Relaxed structures: Cmmm Ta5B6(010) on P-6m2 WC(10-10)

4 cells of Ta5B6(010) on 5 of WC(10-10), with [100] along [1-21-6]; the film is strained by +1.7% and −1.8% in the plane and +0.3% along its normal. The learned potential PET-MAD placed the film on the substrate, for up to three pairs of terminations. DFT then relaxed up to 6 Å on each side of the interface, with the rest of the substrate held and the rest of the film rigid, and the same atoms of each slab alone.

The interface (48 B, 25 C, 40 Ta and 25 W atoms), relaxed in r2SCAN+rVV10:
138
Lattice="-5.6658 2.9049 0 -2.8329 -5.8098 0 0 0 48" pbc="T T F"
W -5.668 -2.905 7.38
W -2.835 -2.905 7.38
W -5.668 0 7.38
W -2.835 0 7.38
W -0.002 0 7.38
C -4.253 -4.358 8.107
C -7.086 -1.453 8.107
C -4.253 -1.453 8.107
C -1.42 -1.453 8.107
C -4.253 1.452 8.107
W -2.834 -4.357 9.811
W -5.667 -1.452 9.811
W -2.834 -1.452 9.811
W -5.667 1.452 9.811
W -2.834 1.452 9.811
C -7.087 -2.905 10.667
C -4.254 -2.905 10.667
C -1.421 -2.905 10.667
C -4.254 0 10.667
C -1.421 0 10.667
W -5.666 -2.905 12.341
W -2.833 -2.905 12.341
W -5.666 0 12.341
W -2.833 0 12.341
W 0 0 12.341
C -4.249 -4.357 13.18
C -7.082 -1.452 13.18
C -4.249 -1.452 13.18
C -1.416 -1.452 13.18
C -4.249 1.452 13.18
W -5.664 -4.352 14.851
W -2.83 -4.353 14.858
W -5.668 -1.457 14.858
W -2.835 -1.458 14.851
W -5.665 1.452 14.857
C -7.083 -2.914 15.688
C -4.249 -2.905 15.715
C -1.415 -2.895 15.688
C -4.277 -0.001 15.684
C -1.389 0.001 15.684
W -2.832 0 17.282
W -5.664 -2.903 17.389
W -2.834 -2.907 17.389
W -5.672 0.009 17.385
W -5.658 2.896 17.384
C -7.082 -1.453 17.962
C -4.264 -4.456 18.282
C -4.234 -1.356 18.279
C -1.504 -1.431 18.273
C -4.161 1.432 18.272
B -3.536 -5.048 19.591
B -6.398 -3.632 19.581
B -2.094 -2.179 19.582
B -4.953 -0.762 19.591
Ta -7.078 -1.453 20.037
Ta -2.826 0 19.981
Ta -5.662 1.452 20.048
Ta -4.245 -2.905 20.054
Ta -3.537 -5.084 21.935
Ta -6.367 -3.632 21.931
Ta -2.123 -2.179 21.931
Ta -4.952 -0.727 21.934
B -4.245 -2.905 22.625
B -7.077 -1.453 22.633
B -2.828 -0.001 22.633
B -5.661 1.452 22.629
B -2.829 -3.635 23.628
B -5.66 -2.175 23.627
B -1.415 -0.728 23.626
B -4.242 0.727 23.626
Ta -4.953 -4.358 24.529
Ta -7.786 -2.907 24.53
Ta -3.536 -1.453 24.529
Ta -6.369 0.001 24.529
B -2.828 -3.631 25.416
B -5.661 -2.179 25.416
B -1.411 -0.727 25.416
B -4.244 0.726 25.416
B -4.245 -2.906 26.393
B -7.078 -1.453 26.393
B -2.829 -0.001 26.393
B -5.662 1.452 26.393
Ta -3.537 -5.084 27.117
Ta -6.37 -3.632 27.117
Ta -2.12 -2.179 27.117
Ta -4.953 -0.727 27.117
Ta -4.246 -2.905 28.922
Ta -7.078 -1.453 28.922
Ta -2.829 0 28.922
Ta -5.662 1.452 28.922
B -3.537 -5.085 29.654
B -6.369 -3.632 29.654
B -2.12 -2.18 29.654
B -4.953 -0.727 29.654
B -4.954 -4.358 30.72
B -7.786 -2.905 30.72
B -3.537 -1.453 30.72
B -6.37 0 30.72
Ta -2.829 -3.632 31.45
Ta -5.661 -2.179 31.45
Ta -1.412 -0.727 31.45
Ta -4.245 0.726 31.45
Ta -4.954 -4.358 33.256
Ta -7.786 -2.905 33.256
Ta -3.537 -1.453 33.256
Ta -6.37 0 33.256
B -2.828 -3.633 33.98
B -5.661 -2.18 33.98
B -1.412 -0.728 33.98
B -4.245 0.725 33.98
B -4.244 -2.905 34.957
B -7.077 -1.453 34.957
B -2.828 0 34.957
B -5.661 1.452 34.957
Ta -3.536 -5.083 35.851
Ta -6.369 -3.631 35.851
Ta -2.119 -2.178 35.851
Ta -4.952 -0.726 35.851
B -4.244 -2.906 36.727
B -7.077 -1.453 36.727
B -2.828 -0.001 36.727
B -5.661 1.451 36.727
B -2.828 -3.633 37.744
B -5.661 -2.18 37.744
B -1.411 -0.728 37.744
B -4.244 0.724 37.744
Ta -4.951 -4.359 38.404
Ta -7.784 -2.906 38.404
Ta -3.534 -1.454 38.404
Ta -6.367 -0.001 38.404
Ta -2.825 -3.634 40.299
Ta -5.658 -2.182 40.299
Ta -1.409 -0.729 40.299
Ta -4.242 0.723 40.299
B -4.95 -4.36 40.678
B -7.783 -2.908 40.678
B -3.533 -1.455 40.678
B -6.366 -0.003 40.678

The strained slab of Cmmm Ta5B6(010) alone (48 B and 40 Ta atoms), relaxed in r2SCAN+rVV10:
88
Lattice="-5.6658 2.9049 0 -2.8329 -5.8098 0 0 0 34.56" pbc="T T F"
B -3.533 -5.085 6.694
B -6.366 -3.633 6.694
B -2.117 -2.18 6.694
B -4.95 -0.728 6.694
Ta -4.242 -2.906 7.116
Ta -7.074 -1.454 7.116
Ta -2.825 -0.002 7.117
Ta -5.658 1.451 7.116
Ta -3.533 -5.085 9.04
Ta -6.366 -3.633 9.04
Ta -2.117 -2.18 9.04
Ta -4.95 -0.728 9.04
B -4.242 -2.906 9.691
B -7.075 -1.454 9.691
B -2.825 -0.001 9.691
B -5.658 1.451 9.691
B -2.825 -3.633 10.716
B -5.658 -2.18 10.716
B -1.409 -0.728 10.716
B -4.242 0.725 10.716
Ta -4.95 -4.359 11.62
Ta -7.783 -2.906 11.62
Ta -3.534 -1.454 11.62
Ta -6.366 -0.001 11.62
B -2.825 -3.632 12.505
B -5.658 -2.18 12.505
B -1.409 -0.727 12.505
B -4.241 0.725 12.505
B -4.243 -2.907 13.482
B -7.076 -1.454 13.482
B -2.826 -0.002 13.482
B -5.659 1.451 13.482
Ta -3.534 -5.085 14.206
Ta -6.367 -3.633 14.206
Ta -2.118 -2.18 14.206
Ta -4.95 -0.728 14.206
Ta -4.243 -2.906 16.011
Ta -7.076 -1.454 16.011
Ta -2.826 -0.001 16.011
Ta -5.659 1.451 16.011
B -3.534 -5.086 16.742
B -6.367 -3.633 16.742
B -2.117 -2.181 16.742
B -4.95 -0.728 16.742
B -4.951 -4.358 17.809
B -7.784 -2.906 17.809
B -3.534 -1.454 17.809
B -6.367 -0.001 17.809
Ta -2.826 -3.632 18.539
Ta -5.659 -2.18 18.539
Ta -1.409 -0.728 18.539
Ta -4.242 0.725 18.539
Ta -4.951 -4.359 20.345
Ta -7.784 -2.906 20.345
Ta -3.534 -1.454 20.345
Ta -6.367 -0.001 20.345
B -2.825 -3.634 21.069
B -5.658 -2.181 21.069
B -1.409 -0.729 21.069
B -4.242 0.724 21.069
B -4.242 -2.906 22.046
B -7.074 -1.454 22.046
B -2.825 -0.001 22.046
B -5.658 1.451 22.046
Ta -3.533 -5.084 22.94
Ta -6.366 -3.631 22.94
Ta -2.116 -2.179 22.94
Ta -4.949 -0.727 22.94
B -4.241 -2.907 23.816
B -7.074 -1.454 23.816
B -2.825 -0.002 23.816
B -5.658 1.451 23.816
B -2.825 -3.634 24.833
B -5.658 -2.181 24.833
B -1.409 -0.729 24.833
B -4.241 0.724 24.833
Ta -4.948 -4.36 25.493
Ta -7.781 -2.907 25.493
Ta -3.532 -1.455 25.493
Ta -6.364 -0.002 25.493
Ta -2.822 -3.635 27.388
Ta -5.655 -2.182 27.388
Ta -1.406 -0.73 27.388
Ta -4.239 0.722 27.388
B -4.947 -4.361 27.767
B -7.78 -2.909 27.767
B -3.531 -1.456 27.767
B -6.364 -0.004 27.767

The interface (48 B, 25 C, 40 Ta and 25 W atoms), relaxed in r2SCAN+rVV10:
138
Lattice="-5.6658 2.9049 0 -2.8329 -5.8098 0 0 0 48" pbc="T T F"
W -5.668 -2.905 7.221
W -2.835 -2.905 7.221
W -5.668 0 7.221
W -2.835 0 7.221
W -0.002 0 7.221
C -4.253 -4.358 7.947
C -7.086 -1.453 7.947
C -4.253 -1.453 7.947
C -1.42 -1.453 7.947
C -4.253 1.452 7.947
W -2.834 -4.357 9.652
W -5.667 -1.452 9.652
W -2.834 -1.452 9.652
W -5.667 1.452 9.652
W -2.834 1.452 9.652
C -7.087 -2.905 10.508
C -4.254 -2.905 10.508
C -1.421 -2.905 10.508
C -4.254 0 10.508
C -1.421 0 10.508
W -5.666 -2.905 12.182
W -2.833 -2.905 12.182
W -5.666 0 12.182
W -2.833 0 12.182
W 0 0 12.182
C -4.249 -4.357 13.021
C -7.082 -1.452 13.021
C -4.249 -1.452 13.021
C -1.416 -1.452 13.021
C -4.249 1.452 13.021
W -2.835 -4.363 14.692
W -5.666 -1.453 14.698
W -2.831 -1.447 14.692
W -2.836 1.448 14.699
W -5.663 1.456 14.698
C -7.081 -2.896 15.529
C -4.278 -2.906 15.524
C -7.053 0.002 15.524
C -4.25 -0.009 15.529
C -1.416 0 15.555
W -2.832 -2.905 17.116
W -5.673 -2.897 17.226
W -5.657 -0.009 17.225
W -2.83 0.004 17.229
W -0.002 -0.004 17.229
C -4.249 1.452 17.805
C -4.231 -4.26 18.12
C -1.434 -1.552 18.123
C -4.161 -1.477 18.115
C -7.17 -1.427 18.115
B -4.954 -3.67 19.428
B -7.756 -2.178 19.418
B -3.569 -0.727 19.418
B -6.368 0.765 19.428
Ta -2.826 -2.904 19.799
Ta -5.662 -1.452 19.896
Ta -1.413 0 19.9
Ta -4.245 1.452 19.887
Ta -4.954 -3.629 21.768
Ta -7.786 -2.18 21.768
Ta -3.536 -0.725 21.768
Ta -6.369 0.725 21.769
B -2.829 -2.905 22.488
B -5.661 -1.452 22.469
B -1.412 0 22.465
B -4.245 1.452 22.476
B -4.239 -2.176 23.56
B -7.083 -0.729 23.56
B -2.83 0.726 23.566
B -5.659 2.179 23.566
Ta -3.539 -4.356 24.295
Ta -6.365 -2.905 24.293
Ta -2.118 -1.454 24.294
Ta -4.957 0 24.293
Ta -4.245 -2.179 26.102
Ta -7.078 -0.726 26.102
Ta -2.828 0.726 26.102
Ta -5.661 2.179 26.102
B -3.536 -4.358 26.825
B -6.369 -2.906 26.825
B -2.119 -1.453 26.825
B -4.952 -0.001 26.825
B -4.952 -3.631 27.802
B -7.785 -2.178 27.802
B -3.536 -0.726 27.802
B -6.369 0.726 27.802
Ta -2.827 -2.904 28.697
Ta -5.66 -1.451 28.697
Ta -1.411 0.001 28.697
Ta -4.244 1.454 28.697
B -4.952 -3.631 29.592
B -7.785 -2.178 29.592
B -3.536 -0.726 29.592
B -6.368 0.727 29.592
B -3.537 -4.358 30.569
B -6.37 -2.905 30.569
B -2.12 -1.453 30.569
B -4.953 0 30.569
Ta -4.244 -2.179 31.292
Ta -7.077 -0.726 31.292
Ta -2.828 0.726 31.292
Ta -5.661 2.179 31.292
Ta -3.537 -4.357 33.098
Ta -6.37 -2.905 33.098
Ta -2.12 -1.452 33.098
Ta -4.953 0 33.098
B -4.244 -2.179 33.829
B -7.077 -0.727 33.829
B -2.828 0.726 33.829
B -5.661 2.178 33.829
B -2.828 -2.905 34.895
B -5.661 -1.452 34.895
B -1.412 0 34.895
B -4.245 1.453 34.895
Ta -4.953 -3.631 35.626
Ta -7.785 -2.179 35.626
Ta -3.536 -0.726 35.626
Ta -6.369 0.726 35.626
Ta -2.83 -2.906 37.433
Ta -5.662 -1.454 37.433
Ta -1.413 -0.001 37.433
Ta -4.246 1.451 37.433
B -4.955 -3.632 38.158
B -7.788 -2.18 38.158
B -3.539 -0.727 38.158
B -6.372 0.725 38.158
B -3.539 -4.359 39.119
B -6.372 -2.907 39.119
B -2.123 -1.454 39.119
B -4.955 -0.002 39.119
Ta -4.247 -2.181 40.086
Ta -7.08 -0.729 40.086
Ta -2.83 0.724 40.086
Ta -5.663 2.176 40.086
B -3.538 -4.356 40.829
B -6.371 -2.904 40.829
B -2.121 -1.451 40.829
B -4.954 0.001 40.829

The strained slab of Cmmm Ta5B6(010) alone (48 B and 40 Ta atoms), relaxed in r2SCAN+rVV10:
88
Lattice="-5.6658 2.9049 0 -2.8329 -5.8098 0 0 0 34.56" pbc="T T F"
B -4.95 -3.631 6.542
B -7.783 -2.179 6.542
B -3.534 -0.726 6.542
B -6.366 0.726 6.542
Ta -2.825 -2.905 6.973
Ta -5.658 -1.453 6.973
Ta -1.409 0 6.973
Ta -4.242 1.452 6.973
Ta -4.95 -3.631 8.889
Ta -7.783 -2.179 8.889
Ta -3.534 -0.726 8.889
Ta -6.367 0.726 8.889
B -2.825 -2.905 9.541
B -5.658 -1.453 9.541
B -1.409 0 9.541
B -4.242 1.452 9.541
B -4.242 -2.179 10.666
B -7.075 -0.726 10.666
B -2.825 0.726 10.666
B -5.658 2.179 10.666
Ta -3.534 -4.357 11.387
Ta -6.366 -2.905 11.387
Ta -2.117 -1.452 11.387
Ta -4.95 0 11.387
Ta -4.242 -2.178 13.198
Ta -7.075 -0.726 13.198
Ta -2.826 0.727 13.198
Ta -5.658 2.179 13.198
B -3.533 -4.358 13.921
B -6.366 -2.906 13.921
B -2.117 -1.453 13.921
B -4.95 -0.001 13.921
B -4.949 -3.631 14.899
B -7.782 -2.178 14.899
B -3.533 -0.726 14.899
B -6.366 0.727 14.899
Ta -2.824 -2.904 15.793
Ta -5.657 -1.451 15.793
Ta -1.408 0.001 15.793
Ta -4.241 1.454 15.793
B -4.949 -3.631 16.688
B -7.782 -2.178 16.688
B -3.533 -0.726 16.688
B -6.366 0.727 16.688
B -3.534 -4.357 17.665
B -6.367 -2.905 17.665
B -2.118 -1.453 17.665
B -4.95 0 17.665
Ta -4.242 -2.179 18.388
Ta -7.075 -0.726 18.388
Ta -2.825 0.726 18.388
Ta -5.658 2.179 18.388
Ta -3.534 -4.357 20.194
Ta -6.367 -2.905 20.194
Ta -2.118 -1.452 20.194
Ta -4.951 0 20.194
B -4.242 -2.179 20.925
B -7.074 -0.727 20.925
B -2.825 0.726 20.925
B -5.658 2.178 20.925
B -2.826 -2.905 21.992
B -5.658 -1.452 21.992
B -1.409 0 21.992
B -4.242 1.453 21.992
Ta -4.95 -3.631 22.722
Ta -7.783 -2.179 22.722
Ta -3.533 -0.726 22.722
Ta -6.366 0.726 22.722
Ta -2.827 -2.906 24.53
Ta -5.66 -1.454 24.53
Ta -1.41 -0.001 24.53
Ta -4.243 1.451 24.53
B -4.953 -3.632 25.255
B -7.785 -2.18 25.255
B -3.536 -0.727 25.255
B -6.369 0.725 25.255
B -3.536 -4.359 26.215
B -6.369 -2.906 26.215
B -2.12 -1.454 26.215
B -4.953 -0.002 26.215
Ta -4.244 -2.181 27.182
Ta -7.077 -0.729 27.182
Ta -2.828 0.724 27.182
Ta -5.66 2.176 27.182
B -3.535 -4.356 27.926
B -6.368 -2.903 27.926
B -2.119 -1.451 27.926
B -4.951 0.001 27.926

The interface (48 B, 25 C, 40 Ta and 25 W atoms), relaxed in r2SCAN+rVV10:
138
Lattice="-5.6658 2.9049 0 -2.8329 -5.8098 0 0 0 48" pbc="T T F"
W -5.668 -2.905 7.327
W -2.835 -2.905 7.327
W -5.668 0 7.327
W -2.835 0 7.327
W -0.002 0 7.327
C -4.253 -4.358 8.053
C -7.086 -1.453 8.053
C -4.253 -1.453 8.053
C -1.42 -1.453 8.053
C -4.253 1.452 8.053
W -2.834 -4.357 9.758
W -5.667 -1.452 9.758
W -2.834 -1.452 9.758
W -5.667 1.452 9.758
W -2.834 1.452 9.758
C -7.087 -2.905 10.614
C -4.254 -2.905 10.614
C -1.421 -2.905 10.614
C -4.254 0 10.614
C -1.421 0 10.614
W -5.666 -2.905 12.288
W -2.833 -2.905 12.288
W -5.666 0 12.288
W -2.833 0 12.288
W 0 0 12.288
C -4.249 -4.357 13.127
C -7.082 -1.452 13.127
C -4.249 -1.452 13.127
C -1.416 -1.452 13.127
C -4.249 1.452 13.127
W -2.832 -4.357 14.798
W -5.665 -1.455 14.805
W -2.833 -1.452 14.802
W -5.666 1.456 14.805
W -2.833 1.453 14.798
C -7.082 -2.905 15.643
C -4.247 -2.906 15.629
C -1.423 -2.903 15.647
C -4.243 -0.001 15.647
C -1.418 0.002 15.629
W -5.66 -2.903 17.307
W -2.83 -2.907 17.311
W -5.665 0.001 17.306
W -2.834 0.003 17.31
W -0.004 -0.001 17.306
C -4.248 -4.357 18.008
C -4.279 -1.483 18.147
C -7.122 -1.426 18.14
C -1.385 -1.419 18.148
C -4.208 1.425 18.142
B -2.052 -3.634 19.424
B -4.965 -2.1 19.417
B -0.694 -0.801 19.417
B -3.602 0.733 19.424
Ta -7.078 -2.903 20.095
Ta -2.829 -1.45 20.087
Ta -4.245 -4.355 20.208
Ta -5.661 0.003 20.391
B -2.118 -3.661 21.112
B -4.93 -2.18 21.104
B -0.727 -0.721 21.104
B -3.538 0.76 21.113
B -3.527 -2.907 22.084
B -6.375 -1.46 22.125
B -2.13 0.006 22.084
B -4.947 1.464 22.125
Ta -2.835 -5.088 22.817
Ta -5.655 -3.622 22.817
Ta -1.414 -2.171 22.828
Ta -4.243 -0.73 22.828
Ta -3.536 -2.903 24.627
Ta -6.369 -1.45 24.627
Ta -2.12 0.002 24.627
Ta -4.953 1.455 24.627
B -2.828 -5.082 25.359
B -5.66 -3.63 25.359
B -1.411 -2.177 25.359
B -4.244 -0.725 25.359
B -4.244 -4.355 26.425
B -7.077 -2.903 26.425
B -2.828 -1.45 26.425
B -5.661 0.002 26.425
Ta -2.119 -3.629 27.155
Ta -4.952 -2.177 27.155
Ta -0.703 -0.724 27.155
Ta -3.536 0.728 27.155
Ta -4.244 -4.355 28.961
Ta -7.077 -2.903 28.961
Ta -2.828 -1.45 28.961
Ta -5.661 0.002 28.961
B -2.119 -3.63 29.685
B -4.952 -2.178 29.685
B -0.703 -0.725 29.685
B -3.535 0.727 29.685
B -3.535 -2.903 30.662
B -6.368 -1.45 30.662
B -2.119 0.002 30.662
B -4.952 1.455 30.662
Ta -2.827 -5.081 31.556
Ta -5.66 -3.628 31.556
Ta -1.41 -2.176 31.556
Ta -4.243 -0.723 31.556
B -3.535 -2.903 32.451
B -6.368 -1.45 32.451
B -2.119 0.002 32.451
B -4.952 1.455 32.451
B -2.12 -3.63 33.429
B -4.953 -2.177 33.429
B -0.704 -0.725 33.429
B -3.536 0.728 33.429
Ta -4.244 -4.356 34.152
Ta -7.077 -2.903 34.152
Ta -2.828 -1.451 34.152
Ta -5.66 0.002 34.152
Ta -2.12 -3.63 35.954
Ta -4.953 -2.178 35.954
Ta -0.704 -0.726 35.954
Ta -3.537 0.727 35.954
B -4.244 -4.357 36.668
B -7.077 -2.905 36.668
B -2.828 -1.453 36.668
B -5.661 0 36.668
B -2.828 -5.083 37.763
B -5.661 -3.631 37.763
B -1.412 -2.179 37.763
B -4.245 -0.726 37.763
Ta -3.535 -2.905 38.436
Ta -6.368 -1.453 38.436
Ta -2.119 0 38.436
Ta -4.951 1.452 38.436
Ta -2.825 -5.084 40.341
Ta -5.658 -3.632 40.341
Ta -1.409 -2.179 40.341
Ta -4.242 -0.727 40.341
B -3.534 -2.905 40.713
B -6.366 -1.453 40.713
B -2.117 0 40.713
B -4.95 1.452 40.713

The strained slab of Cmmm Ta5B6(010) alone (48 B and 40 Ta atoms), relaxed in r2SCAN+rVV10:
88
Lattice="-5.6658 2.9049 0 -2.8329 -5.8098 0 0 0 34.56" pbc="T T F"
B -2.115 -3.625 6.637
B -4.948 -2.173 6.637
B -0.698 -0.721 6.637
B -3.531 0.732 6.637
Ta -4.239 -4.352 7.372
Ta -7.072 -2.899 7.372
Ta -2.823 -1.447 7.372
Ta -5.656 0.006 7.372
B -2.115 -3.626 8.343
B -4.948 -2.173 8.343
B -0.698 -0.721 8.343
B -3.531 0.732 8.343
B -3.531 -2.899 9.316
B -6.364 -1.447 9.316
B -2.114 0.006 9.316
B -4.947 1.458 9.316
Ta -2.823 -5.078 10.037
Ta -5.656 -3.626 10.037
Ta -1.406 -2.173 10.037
Ta -4.239 -0.721 10.037
Ta -3.531 -2.899 11.837
Ta -6.364 -1.447 11.837
Ta -2.114 0.006 11.837
Ta -4.947 1.458 11.837
B -2.822 -5.079 12.568
B -5.655 -3.626 12.568
B -1.405 -2.174 12.568
B -4.238 -0.721 12.568
B -4.239 -4.351 13.634
B -7.072 -2.899 13.634
B -2.822 -1.447 13.634
B -5.655 0.006 13.634
Ta -2.114 -3.625 14.364
Ta -4.947 -2.173 14.364
Ta -0.698 -0.721 14.364
Ta -3.53 0.732 14.364
Ta -4.239 -4.352 16.171
Ta -7.072 -2.899 16.171
Ta -2.822 -1.447 16.171
Ta -5.655 0.006 16.171
B -2.114 -3.627 16.894
B -4.946 -2.174 16.894
B -0.697 -0.722 16.894
B -3.53 0.731 16.894
B -3.53 -2.899 17.871
B -6.363 -1.447 17.871
B -2.113 0.006 17.871
B -4.946 1.458 17.871
Ta -2.821 -5.077 18.765
Ta -5.654 -3.625 18.765
Ta -1.405 -2.172 18.765
Ta -4.238 -0.72 18.765
B -3.53 -2.899 19.661
B -6.363 -1.447 19.661
B -2.113 0.006 19.661
B -4.946 1.458 19.661
B -2.114 -3.626 20.638
B -4.947 -2.173 20.638
B -0.698 -0.721 20.638
B -3.531 0.731 20.638
Ta -4.239 -4.352 21.361
Ta -7.071 -2.9 21.361
Ta -2.822 -1.447 21.361
Ta -5.655 0.005 21.361
Ta -2.115 -3.627 23.163
Ta -4.948 -2.175 23.163
Ta -0.698 -0.722 23.163
Ta -3.531 0.73 23.163
B -4.239 -4.354 23.878
B -7.072 -2.901 23.878
B -2.823 -1.449 23.878
B -5.655 0.004 23.878
B -2.823 -5.08 24.972
B -5.656 -3.627 24.972
B -1.406 -2.175 24.972
B -4.239 -0.723 24.972
Ta -3.529 -2.902 25.645
Ta -6.362 -1.449 25.645
Ta -2.113 0.003 25.645
Ta -4.946 1.456 25.645
Ta -2.82 -5.08 27.55
Ta -5.653 -3.628 27.55
Ta -1.403 -2.175 27.55
Ta -4.236 -0.723 27.55
B -3.528 -2.902 27.923
B -6.361 -1.449 27.923
B -2.112 0.003 27.923
B -4.945 1.456 27.923
